Relaxed structures: Al3PO7

In Al3PO7, every P atom was replaced by N or Sb. Each began in the structure of Al3PO7, and the atoms and the lattice relaxed within its symmetry.

Al3PO7 (R3m), relaxed in r2SCAN (VASP):
{"group": "R3m", "cell": {"a": 7.693, "c": 6.501}, "sites": [["Al", "9b", 0.0789, 0.5394, 0.6667], ["O", "3a", 0, 0, 0.8264], ["O", "9b", 0.2062, 0.4124, 0.7721], ["O", "9b", 0.2173, 0.1086, 0.5209], ["P", "3a", 0, 0, 0.5832]]}

Al3PO7 (R3m), relaxed in PBEsol (VASP):
{"group": "R3m", "cell": {"a": 7.715, "c": 6.529}, "sites": [["Al", "9b", 0.0787, 0.5394, 0.6659], ["O", "3a", 0, 0, 0.8272], ["O", "9b", 0.2062, 0.4124, 0.7716], ["O", "9b", 0.2186, 0.1093, 0.522], ["P", "3a", 0, 0, 0.5831]]}

Al3PO7 (R3m), relaxed in PBEsol+D3(BJ) (SIESTA):
{"group": "R3m", "cell": {"a": 7.678, "c": 6.531}, "sites": [["Al", "9b", 0.0782, 0.5391, 0.6632], ["O", "3a", 0, 0, 0.8289], ["O", "9b", 0.206, 0.412, 0.7701], ["O", "9b", 0.2217, 0.1108, 0.5258], ["P", "3a", 0, 0, 0.583]]}

Al3NO7 (R3m), unstable to distortion according to a learned potential, relaxed in PBEsol (VASP):
{"group": "R3m", "cell": {"a": 7.578, "c": 6.853}, "sites": [["Al", "9b", 0.0972, 0.5486, 0.6658], ["N", "3a", 0, 0, 0.5061], ["O", "3a", 0, 0, 0.8641], ["O", "9b", 0.1908, 0.0954, 0.5105], ["O", "9b", 0.2049, 0.4099, 0.7965]]}

Al3NO7 (R3m), unstable to distortion according to a learned potential, relaxed in HSE06 (VASP):
{"group": "R3m", "cell": {"a": 7.562, "c": 6.855}, "sites": [["Al", "9b", 0.0975, 0.5488, 0.6658], ["N", "3a", 0, 0, 0.5052], ["O", "3a", 0, 0, 0.8663], ["O", "9b", 0.189, 0.0945, 0.5097], ["O", "9b", 0.2049, 0.4098, 0.7969]]}

Al3NO7 (R3m), unstable to distortion according to a learned potential, relaxed in PBEsol+D3(BJ) (SIESTA):
{"group": "R3m", "cell": {"a": 7.559, "c": 6.835}, "sites": [["Al", "9b", 0.096, 0.548, 0.6641], ["N", "3a", 0, 0, 0.5084], ["O", "3a", 0, 0, 0.8601], ["O", "9b", 0.1932, 0.0966, 0.5144], ["O", "9b", 0.2051, 0.4103, 0.795]]}

Al3SbO7 (R3m), relaxed in PBEsol (VASP) (doubtful: two programs disagree under PBEsol):
{"group": "R3m", "cell": {"a": 8.095, "c": 6.545}, "sites": [["Al", "9b", 0.0902, 0.5451, 0.6583], ["O", "3a", 0, 0, 0.8463], ["O", "9b", 0.2016, 0.4033, 0.2026], ["O", "9b", 0.2057, 0.4113, 0.7699], ["Sb", "3a", 0, 0, 0.5501]]}

Al3SbO7 (R3m), relaxed in HSE06 (VASP):
{"group": "R3m", "cell": {"a": 8.061, "c": 6.614}, "sites": [["Al", "9b", 0.0892, 0.5446, 0.6604], ["O", "3a", 0, 0, 0.8493], ["O", "9b", 0.2036, 0.4072, 0.1965], ["O", "9b", 0.2048, 0.4095, 0.7696], ["Sb", "3a", 0, 0, 0.5601]]}

Al3SbO7 (R3m), relaxed in PBEsol+D3(BJ) (SIESTA):
{"group": "R3m", "cell": {"a": 8.09, "c": 6.438}, "sites": [["Al", "9b", 0.091, 0.5455, 0.6558], ["O", "3a", 0, 0, 0.8432], ["O", "9b", 0.1998, 0.3996, 0.21], ["O", "9b", 0.2066, 0.4133, 0.7707], ["Sb", "3a", 0, 0, 0.536]]}

Al3SbO7 (R3m), held on the lattice of Al3PO7, relaxed in r2SCAN (VASP):
{"group": "R3m", "cell": {"a": 7.693, "c": 6.501}, "sites": [["Al", "9b", 0.0879, 0.544, 0.6548], ["O", "3a", 0, 0, 0.8464], ["O", "9b", 0.1975, 0.3949, 0.2088], ["O", "9b", 0.2027, 0.4053, 0.7652], ["Sb", "3a", 0, 0, 0.5557]]}

Al3SbO7 (R3m), held on the lattice of Al3PO7, relaxed in PBEsol (VASP):
{"group": "R3m", "cell": {"a": 7.715, "c": 6.529}, "sites": [["Al", "9b", 0.0872, 0.5436, 0.6539], ["O", "3a", 0, 0, 0.8456], ["O", "9b", 0.1964, 0.3929, 0.2114], ["O", "9b", 0.2029, 0.4059, 0.7645], ["Sb", "3a", 0, 0, 0.5538]]}

Al3SbO7 (R3m), held on the lattice of Al3PO7, relaxed in HSE06 (VASP):
{"group": "R3m", "cell": {"a": 7.695, "c": 6.506}, "sites": [["Al", "9b", 0.0874, 0.5437, 0.6553], ["O", "3a", 0, 0, 0.8478], ["O", "9b", 0.1982, 0.3964, 0.2072], ["O", "9b", 0.2025, 0.4051, 0.7651], ["Sb", "3a", 0, 0, 0.5584]]}

Al3SbO7 (R3m), held on the lattice of Al3PO7, relaxed in PBEsol+D3(BJ) (SIESTA):
{"group": "R3m", "cell": {"a": 7.678, "c": 6.531}, "sites": [["Al", "9b", 0.0859, 0.543, 0.652], ["O", "3a", 0, 0, 0.8446], ["O", "9b", 0.1944, 0.3888, 0.2166], ["O", "9b", 0.2029, 0.4057, 0.7631], ["Sb", "3a", 0, 0, 0.5491]]}
